Ti4Ga2Sn3Ge3 (Cm)

This crystal was derived from Ti2GaGe3 (Amm2; itself a constructed crystal) by replacing 50% of the Ge by Sn in an ordered pattern.

How was it computed?
The geometry is from r2SCAN (VASP, 500 eV cutoff) under symmetry constraints. Values from PBEsol (GPAW) and the machine-learned potential MACE-MPA-0 follow a separate relaxation.

Computing times, on virtual CPUs of a shared Intel Xeon server
Method | k-points | One run
r2SCAN (VASP) | 6×6×5 | not given
r2SCAN (GPAW) | 6×6×5 | 6.1 min on 8 CPUs
PBEsol (GPAW) | 6×6×5 | 2.4 min on 6 CPUs
OFR2 (VASP) | 6×6×5 | not given
MACE-MPA-0 | n/a | under 1 s on 1 CPU
One run is the wall time to compute the 12-atom cell from scratch, at fixed geometry with those k-points, plus any analysis of its bands, orbitals and charges, which differs between methods.

The density of states is a broadened average over interpolated bands, and can be 20% or more from the value at the Fermi level itself.

Where are the atoms?
The crystal is monoclinic (Cm). Its primitive cell in POSCAR format:
Ti4Ga2Sn3Ge3
1.0
3.8472 3.7883 -0.0013
-3.8472 3.7883 -0.0013
0 -1.8966 7.3704
Ti Ga Sn Ge
4 2 3 3
Direct
0.0087 0.9931 0.0029
0.4931 0.5087 0.0029
0.1552 0.6552 0.587
0.6391 0.1391 0.5887
0.8249 0.8246 0.3
0.3246 0.3249 0.3
0.1626 0.174 0.6725
0.674 0.6626 0.6725
0.8222 0.3222 0.2931
0.4879 0.9879 0.9373
0.9837 0.4837 0.9489
0.3245 0.8245 0.296

What does the calculation predict?
Formation energy (eV/atom): r2SCAN gives −0.297, PBEsol gives −0.390, MACE-MPA-0 gives −0.311
Volume per atom (Å³): r2SCAN gives 17.90, PBEsol gives 17.45, MACE-MPA-0 gives 17.75
Bulk modulus (GPa): MACE-MPA-0 gives 109
Density of states within 0.4 eV of E_F (states/eV per atom): r2SCAN gives 0.39, PBEsol gives 0.40

It has no band gap in r2SCAN, and the states at the Fermi level are mainly Ti d.

What is known of its stability?
At 0 K, MACE-MPA-0 finds no imaginary vibration in a supercell of 48 atoms. Its r2SCAN energy of mixing from Ti2GaGe3 and Ti2GaSn3 in the Amm2 structure is +47 meV/atom.